Relaxed structures from a DFT study of atomic Br adsorbed on Si0.5Ge0.5(100)-(2×1), with one H on each dimer atom

They can include metastable forms and reference structures, such as a clean host or a free molecule. Learned potentials proposed many of the starting structures, and made any amorphous part.

A slab (BrGe28H24Si28, net moment 1 μB), relaxed in r2SCAN+rVV10 with the first 32 atoms held:
81
Lattice="11.0667 0 0 0 11.0667 0 0 0 28" pbc="T T F"
H 3.598 0.842 5.015
H 9.121 0.841 5.006
H 4.704 1.916 5.021
H 10.257 1.954 5.036
H 0.807 3.582 5.037
H 6.372 3.599 5.017
H 1.93 4.685 5.029
H 7.483 4.721 5.046
H 9.133 6.326 5.044
H 3.584 6.371 5
H 4.724 7.489 5.036
H 10.237 7.505 5.044
H 0.831 9.102 5.049
H 6.342 9.119 5.042
H 1.928 10.234 5.017
H 7.467 10.225 5.018
Ge 2.767 0 5.959
Ge 8.3 0 5.959
Si 0 2.767 5.959
Ge 5.533 2.767 5.959
Ge 2.767 5.533 5.959
Si 8.3 5.533 5.959
Si 0 8.3 5.959
Si 5.533 8.3 5.959
Si 1.383 1.383 7.343
Ge 6.917 1.383 7.343
Si 4.15 4.15 7.343
Ge 9.683 4.15 7.343
Si 1.383 6.917 7.343
Si 6.917 6.917 7.343
Ge 4.15 9.683 7.343
Ge 9.683 9.683 7.343
Si 2.744 2.801 8.675
Si 0.039 5.517 8.702
Ge 5.528 5.539 8.723
Ge 2.751 8.281 8.741
Si 8.265 8.282 8.689
Si 5.544 11.059 8.713
Ge 11.063 0.047 8.76
Ge 8.334 2.738 8.787
Ge 4.144 1.403 10.024
Ge 9.65 6.876 10.025
Si 1.377 4.133 10.098
Si 6.934 4.166 10.054
Si 1.394 9.706 10.057
Ge 6.897 9.656 10.127
Si 9.715 1.399 10.232
Ge 4.156 6.925 10.225
Ge 5.576 2.812 11.419
Si 8.246 5.506 11.409
Ge 11.05 8.326 11.365
Si 2.768 11.065 11.36
Si 0.066 2.781 11.543
Ge 2.7 5.5 11.599
Si 5.526 8.338 11.621
Ge 8.324 11.025 11.594
Si 1.455 1.305 12.811
Si 6.97 6.89 12.833
Si 4.066 9.782 12.849
Ge 6.845 1.389 12.933
Ge 4.18 4.096 12.943
Ge 9.67 4.214 12.855
Ge 1.28 6.997 12.938
Si 9.765 9.612 12.898
Si 0.481 10.619 14.046
Si 4.988 0.457 14.121
Si 10.519 6.053 14.14
Ge 8.794 7.79 14.123
Ge 2.228 8.911 14.124
Ge 3.25 2.183 14.151
Si 5.718 5.433 14.179
Ge 8.412 2.678 14.263
H 9.431 1.684 14.885
H 6.658 4.516 14.899
H 0.151 11.014 15.446
H 5.338 0.048 15.512
H 10.855 5.662 15.54
H 8.366 8.165 15.549
H 2.821 2.528 15.584
H 2.564 8.635 15.592
Br 4.683 6.592 15.798

A slab (BrGe28H24Si28, net moment 1 μB), relaxed in r2SCAN+rVV10 with the first 32 atoms held:
81
Lattice="11.0667 0 0 0 11.0667 0 0 0 28" pbc="T T F"
H 3.598 0.842 5.015
H 9.121 0.841 5.006
H 4.704 1.916 5.021
H 10.257 1.954 5.036
H 0.807 3.582 5.037
H 6.372 3.599 5.017
H 1.93 4.685 5.029
H 7.483 4.721 5.046
H 9.133 6.326 5.044
H 3.584 6.371 5
H 4.724 7.489 5.036
H 10.237 7.505 5.044
H 0.831 9.102 5.049
H 6.342 9.119 5.042
H 1.928 10.234 5.017
H 7.467 10.225 5.018
Ge 2.767 0 5.959
Ge 8.3 0 5.959
Si 0 2.767 5.959
Ge 5.533 2.767 5.959
Ge 2.767 5.533 5.959
Si 8.3 5.533 5.959
Si 0 8.3 5.959
Si 5.533 8.3 5.959
Si 1.383 1.383 7.343
Ge 6.917 1.383 7.343
Si 4.15 4.15 7.343
Ge 9.683 4.15 7.343
Si 1.383 6.917 7.343
Si 6.917 6.917 7.343
Ge 4.15 9.683 7.343
Ge 9.683 9.683 7.343
Si 2.725 2.809 8.671
Si 0.061 5.51 8.706
Ge 5.531 5.535 8.716
Ge 2.756 8.267 8.744
Si 8.258 8.301 8.684
Si 5.556 11.048 8.72
Ge 11.066 0.046 8.755
Ge 8.327 2.734 8.794
Ge 4.107 1.393 9.994
Ge 9.672 6.901 9.975
Si 1.394 9.696 10.045
Si 1.39 4.128 10.144
Si 6.923 4.178 10.071
Si 9.723 1.402 10.23
Ge 4.162 6.897 10.23
Ge 6.904 9.658 10.17
Si 8.301 5.541 11.348
Si 2.772 11.037 11.346
Ge 5.533 2.777 11.377
Ge 11.051 8.327 11.35
Si 0.059 2.767 11.574
Si 5.536 8.283 11.635
Ge 8.339 11.06 11.617
Ge 2.744 5.478 11.659
Si 1.472 1.275 12.801
Ge 9.666 4.243 12.839
Si 7.004 6.827 12.824
Si 4.08 9.747 12.824
Ge 6.831 1.439 12.935
Ge 1.276 7.002 12.937
Si 9.777 9.613 12.898
Ge 4.012 4.286 13.473
Si 5.029 0.398 14.096
Ge 7.841 3.292 14.145
Si 10.515 6.067 14.14
Ge 8.79 7.79 14.103
Ge 2.25 8.892 14.126
Si 0.502 10.604 14.053
Ge 3.265 2.059 14.198
Si 6.187 5.071 14.173
Br 2.9 5.384 15.399
H 0.151 11.034 15.439
H 10.807 5.676 15.545
H 8.346 8.166 15.524
H 5.398 11.036 15.477
H 2.784 2.22 15.646
H 8.258 2.928 15.578
H 6.038 5.533 15.58
H 2.644 8.582 15.574

A slab (BrGe28H24Si28, net moment 1 μB), relaxed in r2SCAN+rVV10 with the first 32 atoms held:
81
Lattice="11.0667 0 0 0 11.0667 0 0 0 28" pbc="T T F"
H 3.598 0.842 5.015
H 9.121 0.841 5.006
H 4.704 1.916 5.021
H 10.257 1.954 5.036
H 0.807 3.582 5.037
H 6.372 3.599 5.017
H 1.93 4.685 5.029
H 7.483 4.721 5.046
H 9.133 6.326 5.044
H 3.584 6.371 5
H 4.724 7.489 5.036
H 10.237 7.505 5.044
H 0.831 9.102 5.049
H 6.342 9.119 5.042
H 1.928 10.234 5.017
H 7.467 10.225 5.018
Ge 2.767 0 5.959
Ge 8.3 0 5.959
Si 0 2.767 5.959
Ge 5.533 2.767 5.959
Ge 2.767 5.533 5.959
Si 8.3 5.533 5.959
Si 0 8.3 5.959
Si 5.533 8.3 5.959
Si 1.383 1.383 7.343
Ge 6.917 1.383 7.343
Si 4.15 4.15 7.343
Ge 9.683 4.15 7.343
Si 1.383 6.917 7.343
Si 6.917 6.917 7.343
Ge 4.15 9.683 7.343
Ge 9.683 9.683 7.343
Si 2.724 2.804 8.668
Si 0.056 5.514 8.707
Ge 5.535 5.535 8.714
Si 8.26 8.305 8.684
Si 5.564 11.043 8.717
Ge 11.062 0.046 8.756
Ge 8.337 2.726 8.791
Ge 2.748 8.272 8.752
Ge 4.123 1.383 9.97
Si 6.934 4.159 10.045
Ge 9.657 6.912 9.997
Si 1.364 4.119 10.133
Si 1.382 9.715 10.07
Si 9.715 1.371 10.242
Ge 4.173 6.923 10.222
Ge 6.936 9.669 10.18
Ge 5.525 2.785 11.342
Si 8.287 5.524 11.345
Si 2.79 11.053 11.345
Ge 11.039 8.338 11.388
Si 0.037 2.74 11.573
Ge 2.725 5.496 11.592
Si 5.566 8.308 11.632
Ge 8.364 11.037 11.693
Si 1.474 1.272 12.802
Ge 9.63 4.204 12.836
Si 7.008 6.827 12.821
Si 4.116 9.776 12.82
Ge 6.809 1.459 12.921
Ge 4.218 4.085 12.932
Ge 1.284 6.987 12.923
Si 9.54 9.858 13.517
Si 4.985 0.475 14.106
Ge 3.249 2.186 14.125
Si 6.056 5.093 14.089
Si 10.56 5.983 14.119
Ge 2.335 8.835 14.104
Si 0.642 10.579 14.139
Ge 7.754 3.339 14.153
Ge 8.81 7.657 14.183
Br 8.51 10.928 15.342
H 5.308 0.07 15.501
H 5.706 5.52 15.475
H 10.923 5.569 15.505
H 2.749 8.471 15.537
H 0.548 11.052 15.549
H 2.805 2.535 15.553
H 8.155 3.022 15.598
H 8.315 7.792 15.631

A slab (BrGe28H24Si28, net moment 1 μB), relaxed in r2SCAN+rVV10 with the first 32 atoms held:
81
Lattice="11.0667 0 0 0 11.0667 0 0 0 28" pbc="T T F"
H 3.598 0.842 5.015
H 9.121 0.841 5.006
H 4.704 1.916 5.021
H 10.257 1.954 5.036
H 0.807 3.582 5.037
H 6.372 3.599 5.017
H 1.93 4.685 5.029
H 7.483 4.721 5.046
H 9.133 6.326 5.044
H 3.584 6.371 5
H 4.724 7.489 5.036
H 10.237 7.505 5.044
H 0.831 9.102 5.049
H 6.342 9.119 5.042
H 1.928 10.234 5.017
H 7.467 10.225 5.018
Ge 2.767 0 5.959
Ge 8.3 0 5.959
Si 0 2.767 5.959
Ge 5.533 2.767 5.959
Ge 2.767 5.533 5.959
Si 8.3 5.533 5.959
Si 0 8.3 5.959
Si 5.533 8.3 5.959
Si 1.383 1.383 7.343
Ge 6.917 1.383 7.343
Si 4.15 4.15 7.343
Ge 9.683 4.15 7.343
Si 1.383 6.917 7.343
Si 6.917 6.917 7.343
Ge 4.15 9.683 7.343
Ge 9.683 9.683 7.343
Si 2.728 2.804 8.675
Si 0.046 5.514 8.713
Ge 5.539 5.531 8.721
Ge 2.757 8.278 8.746
Si 8.261 8.296 8.689
Si 5.549 11.041 8.72
Ge -0.001 0.043 8.761
Ge 8.331 2.748 8.798
Ge 4.113 1.373 9.993
Ge 9.641 6.885 10.013
Si 1.378 4.133 10.134
Si 6.943 4.186 10.09
Si 1.405 9.707 10.066
Si 9.707 1.388 10.233
Ge 4.187 6.933 10.22
Ge 6.892 9.64 10.166
Ge 5.542 2.765 11.358
Si 8.23 5.591 11.432
Ge 11.059 8.316 11.354
Si 2.786 11.038 11.384
Si 0.036 2.767 11.571
Ge 2.759 5.501 11.618
Ge 8.327 11.026 11.638
Si 5.542 8.3 11.693
Si 1.451 1.292 12.808
Ge 9.63 4.234 12.834
Ge 6.817 1.407 12.921
Ge 4.247 4.074 12.942
Ge 1.308 6.992 12.913
Si 9.78 9.585 12.906
Si 4.09 9.756 12.922
Si 6.931 6.891 13.066
Ge 3.238 2.201 14.136
Si 10.576 6.015 14.132
Si 0.477 10.613 14.062
Si 4.968 0.488 14.156
Ge 7.807 3.265 14.155
Si 6.088 4.989 14.191
Ge 8.882 7.757 14.189
Ge 2.218 8.901 14.161
Br 5.557 8.196 15.136
H 0.106 11.041 15.442
H 10.959 5.593 15.51
H 5.326 0.187 15.566
H 2.795 2.575 15.558
H 8.244 2.885 15.578
H 5.714 5.207 15.61
H 8.614 8.161 15.64
H 2.522 8.548 15.618

A slab (BrGe28H24Si28, net moment 1 μB), relaxed in r2SCAN+rVV10 with the first 32 atoms held:
81
Lattice="11.0667 0 0 0 11.0667 0 0 0 28" pbc="T T F"
H 3.598 0.842 5.015
H 9.121 0.841 5.006
H 4.704 1.916 5.021
H 10.257 1.954 5.036
H 0.807 3.582 5.037
H 6.372 3.599 5.017
H 1.93 4.685 5.029
H 7.483 4.721 5.046
H 9.133 6.326 5.044
H 3.584 6.371 5
H 4.724 7.489 5.036
H 10.237 7.505 5.044
H 0.831 9.102 5.049
H 6.342 9.119 5.042
H 1.928 10.234 5.017
H 7.467 10.225 5.018
Ge 2.767 0 5.959
Ge 8.3 0 5.959
Si 0 2.767 5.959
Ge 5.533 2.767 5.959
Ge 2.767 5.533 5.959
Si 8.3 5.533 5.959
Si 0 8.3 5.959
Si 5.533 8.3 5.959
Si 1.383 1.383 7.343
Ge 6.917 1.383 7.343
Si 4.15 4.15 7.343
Ge 9.683 4.15 7.343
Si 1.383 6.917 7.343
Si 6.917 6.917 7.343
Ge 4.15 9.683 7.343
Ge 9.683 9.683 7.343
Si 2.726 2.806 8.674
Si 0.049 5.511 8.703
Ge 5.533 5.534 8.722
Ge 2.754 8.279 8.742
Si 8.257 8.303 8.686
Si 5.549 11.048 8.715
Ge 11.064 0.046 8.759
Ge 8.333 2.74 8.787
Ge 4.116 1.381 9.99
Ge 9.666 6.901 9.985
Si 1.368 4.125 10.132
Si 6.935 4.163 10.061
Si 1.396 9.704 10.055
Si 9.716 1.399 10.23
Ge 4.162 6.919 10.223
Ge 6.905 9.666 10.166
Ge 5.532 2.788 11.371
Si 8.27 5.55 11.358
Ge 11.053 8.326 11.357
Si 2.762 11.059 11.361
Si 0.042 2.759 11.58
Ge 2.724 5.491 11.611
Si 5.535 8.312 11.639
Ge 8.347 11.051 11.632
Si 1.454 1.283 12.836
Ge 9.647 4.243 12.84
Si 6.986 6.851 12.846
Si 4.077 9.774 12.836
Ge 6.827 1.415 12.929
Ge 1.283 6.985 12.918
Si 9.786 9.604 12.913
Ge 4.211 4.079 12.955
Si 4.985 0.454 14.112
Ge 7.761 3.336 14.111
Si 6.046 5.096 14.109
Si 10.525 6.055 14.134
Ge 8.799 7.784 14.122
Ge 2.266 8.867 14.118
Si 0.512 10.58 14.081
Ge 3.252 2.178 14.157
H 5.35 0.039 15.497
H 5.72 5.493 15.509
H 10.87 5.658 15.527
H 8.375 8.156 15.55
H 0.175 10.964 15.479
H 2.832 2.521 15.593
H 2.668 8.52 15.56
H 9.047 2.89 15.802
Br 10.164 2.609 16.741
